Relaxed structures: Pmmn Ag3Sn(100) on R-3m Al4C3(0001)

2 cells of Ag3Sn(100) on 6 of Al4C3(0001), with [010] along [10-10]; the film is strained by −3.3% and −4.2% in the plane and +5.0% along its normal. The learned potential PET-MAD placed the film on the substrate, for up to three pairs of terminations. DFT then relaxed up to 6 Å on each side of the interface, with the rest of the substrate held and the rest of the film rigid, and the same atoms of each slab alone.

The interface (30 Ag, 72 Al, 54 C and 10 Sn atoms), relaxed in r2SCAN+rVV10:
166
Lattice="0 5.7685 0 -9.9913 0 0 0 0 50.4" pbc="T T F"
Al -6.662 1.918 7.204
Al -3.332 1.918 7.204
Al -0.002 1.918 7.204
Al -8.328 4.802 7.204
Al -4.997 4.802 7.204
Al -1.667 4.802 7.204
C -8.328 2.879 7.44
C -4.997 2.879 7.44
C -1.667 2.879 7.44
C -6.663 5.763 7.44
C -3.332 5.763 7.44
C -0.002 5.763 7.44
Al -8.324 2.881 9.382
Al -4.994 2.881 9.382
Al -1.663 2.881 9.382
Al -9.989 5.765 9.382
Al -6.659 5.765 9.382
Al -3.328 5.765 9.382
C -6.661 1.919 10.389
C -3.33 1.919 10.389
C 0 1.919 10.389
C -8.326 4.804 10.389
C -4.996 4.804 10.389
C -1.665 4.804 10.389
Al -8.325 0.957 11.37
Al -4.994 0.957 11.37
Al -1.664 0.957 11.37
Al -9.99 3.841 11.37
Al -6.66 3.841 11.37
Al -3.329 3.841 11.37
C -8.326 0.961 13.279
C -4.996 0.961 13.279
C -1.665 0.961 13.279
C -6.661 3.846 13.279
C -3.33 3.846 13.279
C 0 3.846 13.279
Al -6.661 1.923 13.617
Al -3.33 1.923 13.617
Al 0 1.923 13.617
Al -8.326 4.807 13.617
Al -4.996 4.807 13.617
Al -1.665 4.807 13.617
Al -8.326 0.961 15.435
Al -4.996 0.961 15.435
Al -1.665 0.961 15.435
Al -6.661 3.846 15.435
Al -3.33 3.846 15.435
Al 0 3.846 15.435
C -6.661 1.923 15.772
C -3.33 1.923 15.772
C 0 1.923 15.772
C -8.326 4.807 15.772
C -4.996 4.807 15.772
C -1.665 4.807 15.772
Al -6.661 1.923 17.684
Al -3.33 1.923 17.684
Al 0 1.923 17.684
Al -8.326 4.807 17.684
Al -4.996 4.807 17.684
Al -1.665 4.807 17.684
C -8.326 0.961 18.676
C -4.996 0.961 18.676
C -1.665 0.961 18.676
C -6.661 3.846 18.676
C -3.33 3.846 18.676
C 0 3.846 18.676
Al -6.661 0 19.667
Al -3.33 0 19.667
Al 0 0 19.667
Al -8.326 2.884 19.667
Al -4.996 2.884 19.667
Al -1.665 2.884 19.667
C -6.661 0 21.579
C -3.33 0 21.579
C 0 0 21.579
C -8.326 2.884 21.579
C -4.996 2.884 21.579
C -1.665 2.884 21.579
Al -8.326 0.961 21.916
Al -4.996 0.961 21.916
Al -1.665 0.961 21.916
Al -6.661 3.846 21.916
Al -3.33 3.846 21.916
Al 0 3.846 21.916
Al -6.661 0 23.735
Al -3.33 0 23.735
Al 0 0 23.735
Al -8.326 2.884 23.735
Al -4.996 2.884 23.735
Al -1.665 2.884 23.735
C -8.326 0.961 24.072
C -4.996 0.961 24.072
C -1.665 0.961 24.072
C -6.661 3.846 24.072
C -3.33 3.846 24.072
C 0 3.846 24.072
Al -1.665 0.945 25.988
Al -8.311 0.969 25.983
Al -5.012 0.969 25.983
Al -6.662 3.832 25.98
Al -3.317 3.855 25.985
Al -0.014 3.855 25.985
C -6.662 0.008 26.966
C -8.319 2.88 26.967
C -5.004 2.879 26.966
C -1.665 2.901 26.987
C -3.318 5.764 26.982
C -0.013 5.764 26.983
Al -9.982 1.929 27.955
Al -6.662 1.926 28.004
Al -3.341 1.928 27.953
Al -8.321 4.802 27.954
Al -5.001 4.801 27.953
Al -1.666 4.812 28.017
C -9.983 1.929 29.875
C -6.662 1.923 29.947
C -3.341 1.927 29.873
C -8.318 4.801 29.869
C -5.005 4.801 29.866
C -1.665 4.811 29.992
Al -9.931 0.028 30.195
Al -3.392 0.027 30.196
Al -1.667 2.827 30.191
Al -8.342 2.9 30.219
Al -4.981 2.9 30.221
Al -6.661 5.749 30.194
Sn -1.675 4.815 32.435
Ag -6.686 1.897 32.471
Ag -9.22 0.449 33.099
Ag -4.106 0.457 33.084
Ag -1.694 1.984 33.059
Ag -9.154 3.348 33.118
Ag -4.171 3.361 33.092
Sn -6.668 4.769 33.127
Ag -7.546 0.478 35.519
Sn -5.046 1.906 35.469
Ag -2.531 0.466 35.577
Sn -0.05 1.912 35.593
Ag -7.532 3.353 35.562
Ag -2.548 3.368 35.583
Ag -5.01 4.801 35.612
Ag -0.023 4.79 35.591
Ag -9.206 0.478 38.075
Ag -4.21 0.478 38.075
Ag -6.731 1.916 38.075
Ag -1.736 1.916 38.075
Ag -9.206 3.354 38.074
Ag -4.211 3.354 38.074
Sn -6.727 4.8 38.074
Sn -1.731 4.8 38.074
Sn -5.022 1.92 40.55
Sn -0.026 1.92 40.55
Ag -7.534 0.452 40.6
Ag -2.538 0.452 40.6
Ag -7.534 3.388 40.598
Ag -2.539 3.388 40.598
Ag -5.052 4.804 40.585
Ag -0.056 4.804 40.585
Ag -9.229 0.472 43.027
Ag -4.234 0.472 43.027
Ag -9.229 3.364 43.026
Ag -4.233 3.364 43.026
Ag -6.748 1.919 43.078
Ag -1.752 1.919 43.078
Sn -6.745 4.804 43.279
Sn -1.749 4.804 43.279

The strained slab of Pmmn Ag3Sn(100) alone (30 Ag and 10 Sn atoms), relaxed in r2SCAN+rVV10:
40
Lattice="0 5.7685 0 -9.9913 0 0 0 0 24" pbc="T T F"
Sn -6.757 4.8 6.871
Sn -1.761 4.8 6.871
Ag -9.244 0.469 7.008
Ag -4.248 0.469 7.008
Ag -6.762 1.916 6.962
Ag -1.766 1.916 6.961
Ag -9.244 3.362 7.009
Ag -4.248 3.362 7.008
Ag -7.546 0.458 9.479
Ag -2.551 0.458 9.479
Sn -5.036 1.914 9.51
Sn -0.04 1.914 9.51
Ag -7.547 3.372 9.479
Ag -2.551 3.372 9.479
Ag -5.041 4.799 9.496
Ag -0.046 4.799 9.497
Ag -9.22 0.475 12
Ag -4.224 0.475 12
Ag -6.746 1.913 12
Ag -1.75 1.913 12
Ag -9.221 3.351 12
Ag -4.225 3.351 12
Sn -6.741 4.797 11.999
Sn -1.745 4.797 11.999
Ag -7.548 0.449 14.525
Ag -2.553 0.449 14.525
Sn -5.036 1.917 14.475
Sn -0.04 1.917 14.475
Ag -7.548 3.385 14.523
Ag -2.553 3.385 14.523
Ag -5.066 4.801 14.511
Ag -0.07 4.801 14.511
Ag -9.243 0.469 16.953
Ag -4.248 0.469 16.953
Ag -6.762 1.916 17.003
Ag -1.766 1.916 17.003
Ag -9.243 3.361 16.951
Ag -4.247 3.361 16.951
Sn -6.759 4.801 17.204
Sn -1.763 4.801 17.204
